Relaxed surfaces of CuSbAs2 (I-42d)

Miller indices refer to the conventional cell with roughly a = 5.8 Å, c = 11.8 Å. A slab's termination, or an adsorbate's site, needn't be the most stable one. Unless it was free, the lattice is the bulk crystal's, which may come from another functional.

A (112) slab (12 As, 6 Cu and 6 Sb atoms), relaxed in RPBE with the first 12 atoms held:
24
Lattice="7.2646 0 0 0 8.3375 0 0 0 22.1085" pbc="T T F"
As 1.227 2.181 5.876
As 4.859 8.241 5.876
As 4.662 4.383 6.373
As 1.03 6.039 6.373
Sb 5.998 2.13 6.906
Cu 2.362 4.107 6.91
Cu 5.995 6.315 6.91
Sb 2.366 8.292 6.906
As 2.517 3.99 9.304
As 6.149 6.432 9.304
As 2.311 0.179 9.598
As 5.944 1.905 9.598
Cu 0.014 0.016 10.286
Cu 3.646 2.068 10.286
Sb 7.245 4.151 10.335
Sb 3.613 6.271 10.335
As 7.114 0.002 12.703
As 3.482 2.083 12.703
As 7.124 4.278 13.007
As 3.492 6.144 13.007
Cu 4.733 4.083 13.118
Cu 1.101 6.339 13.118
Sb 4.733 0.043 13.975
Sb 1.101 2.041 13.975

A (112) slab (12 As, 6 Cu and 6 Sb atoms), relaxed in RPBE with the first 12 atoms held:
24
Lattice="7.2646 0 0 0 8.3375 0 0 0 22.1085" pbc="T T F"
Sb 4.752 0.03 5.636
Sb 1.12 2.054 5.636
Cu 4.763 4.084 6.507
Cu 1.131 6.338 6.507
As 7.151 4.283 6.627
As 3.518 6.139 6.627
As 7.141 0.001 6.891
As 3.509 2.084 6.891
Cu 0 0 9.304
Cu 3.632 2.084 9.304
Sb 0 4.169 9.304
Sb 3.632 6.253 9.304
As 2.293 0.187 9.97
As 5.926 1.897 9.97
As 2.548 3.973 10.36
As 6.181 6.449 10.36
Sb 5.984 2.124 12.669
Cu 2.354 4.109 12.74
Cu 5.986 6.313 12.74
Sb 2.351 8.298 12.669
As 4.661 4.37 13.255
As 1.028 6.052 13.255
As 1.203 2.169 13.721
As 4.835 8.253 13.721

A (112) slab with CO2H added as an adsorbate (12 As, 1 C, 6 Cu, 1 H, 2 O and 6 Sb atoms), relaxed in RPBE with the first 12 atoms held:
28
Lattice="7.2646 0 0 0 8.3375 0 0 0 22.1085" pbc="T T F"
Sb 4.752 0.03 5.636
Sb 1.12 2.054 5.636
Cu 4.763 4.084 6.507
Cu 1.131 6.338 6.507
As 7.151 4.283 6.627
As 3.518 6.139 6.627
As 7.141 0.001 6.891
As 3.509 2.084 6.891
Cu 0 0 9.304
Cu 3.632 2.084 9.304
Sb 0 4.169 9.304
Sb 3.632 6.253 9.304
As 2.299 0.196 9.896
As 5.901 1.875 10.005
As 2.489 3.975 10.218
As 6.557 6.439 10.674
Cu 2.06 3.954 12.596
Sb 2.174 8.3 12.584
Sb 5.838 2.026 12.722
As 0.674 5.988 12.77
Cu 5.51 6.302 12.934
As 4.357 4.233 13.409
As 1.038 2.103 13.776
As 4.541 8.274 13.844
C 4.54 3.942 15.412
O 5.292 3.171 15.973
O 3.682 4.781 16.07
H 3.82 4.622 17.029

A (112) slab (12 As, 6 Cu and 6 Sb atoms), relaxed in RPBE with the first 12 atoms held:
24
Lattice="7.2646 0 0 0 8.3375 0 0 0 22.1085" pbc="T T F"
Sb 4.752 0.03 5.636
Sb 1.12 2.054 5.636
Cu 4.763 4.084 6.507
Cu 1.131 6.338 6.507
As 7.151 4.283 6.627
As 3.518 6.139 6.627
As 7.141 0.001 6.891
As 3.509 2.084 6.891
Cu 0 0 9.304
Cu 3.632 2.084 9.304
Sb 0 4.169 9.304
Sb 3.632 6.253 9.304
As 2.29 0.193 9.902
As 5.895 1.882 9.969
As 2.512 3.957 10.227
As 6.602 6.46 10.723
Sb 2.139 0.036 12.594
Cu 2.088 4.027 12.597
Sb 5.748 2.168 12.675
As 0.681 6.064 12.814
Cu 5.481 6.384 12.895
As 4.325 4.366 13.277
As 0.968 2.188 13.718
As 4.509 0.038 13.831

A (112) slab with CO2H added as an adsorbate (12 As, 1 C, 6 Cu, 1 H, 2 O and 6 Sb atoms), relaxed in RPBE with the first 12 atoms held:
28
Lattice="7.2646 0 0 0 8.3375 0 0 0 22.1085" pbc="T T F"
Sb 4.752 0.03 5.636
Sb 1.12 2.054 5.636
Cu 4.763 4.084 6.507
Cu 1.131 6.338 6.507
As 7.151 4.283 6.627
As 3.518 6.139 6.627
As 7.141 0.001 6.891
As 3.509 2.084 6.891
Cu 0 0 9.304
Cu 3.632 2.084 9.304
Sb 0 4.169 9.304
Sb 3.632 6.253 9.304
As 5.926 1.887 9.917
As 2.269 0.206 9.986
As 6.132 6.45 10.225
As 2.898 3.981 10.678
Sb 5.76 2.091 12.611
Cu 5.649 6.423 12.595
Sb 2.151 8.327 12.692
As 4.262 4.393 12.808
Cu 1.869 4.019 12.961
As 0.663 6.073 13.359
As 4.609 8.274 13.765
As 0.866 2.064 13.867
O 0.897 6.53 15.248
O 6.782 4.783 15.747
C 0.218 5.731 16.073
H 0.374 6.042 17.128

A (112) slab with CO2H added as an adsorbate (12 As, 1 C, 6 Cu, 1 H, 2 O and 6 Sb atoms), relaxed in RPBE with the first 12 atoms held:
28
Lattice="7.2646 0 0 0 8.3375 0 0 0 22.1085" pbc="T T F"
Sb 4.752 0.03 5.636
Sb 1.12 2.054 5.636
Cu 4.763 4.084 6.507
Cu 1.131 6.338 6.507
As 7.151 4.283 6.627
As 3.518 6.139 6.627
As 7.141 0.001 6.891
As 3.509 2.084 6.891
Cu 0 0 9.304
Cu 3.632 2.084 9.304
Sb 0 4.169 9.304
Sb 3.632 6.253 9.304
As 5.926 1.885 9.902
As 2.272 0.206 9.982
As 6.132 6.449 10.216
As 2.911 3.981 10.715
Sb 5.788 2.063 12.597
Cu 5.676 6.41 12.586
Sb 2.17 8.307 12.687
As 4.301 4.372 12.803
Cu 1.922 4.012 13.089
As 0.662 6.046 13.377
As 4.632 8.256 13.757
As 0.877 2.02 13.877
O 0.55 6.463 15.268
O 2.202 4.994 15.902
C 1.355 5.838 16.14
H 1.139 6.207 17.165
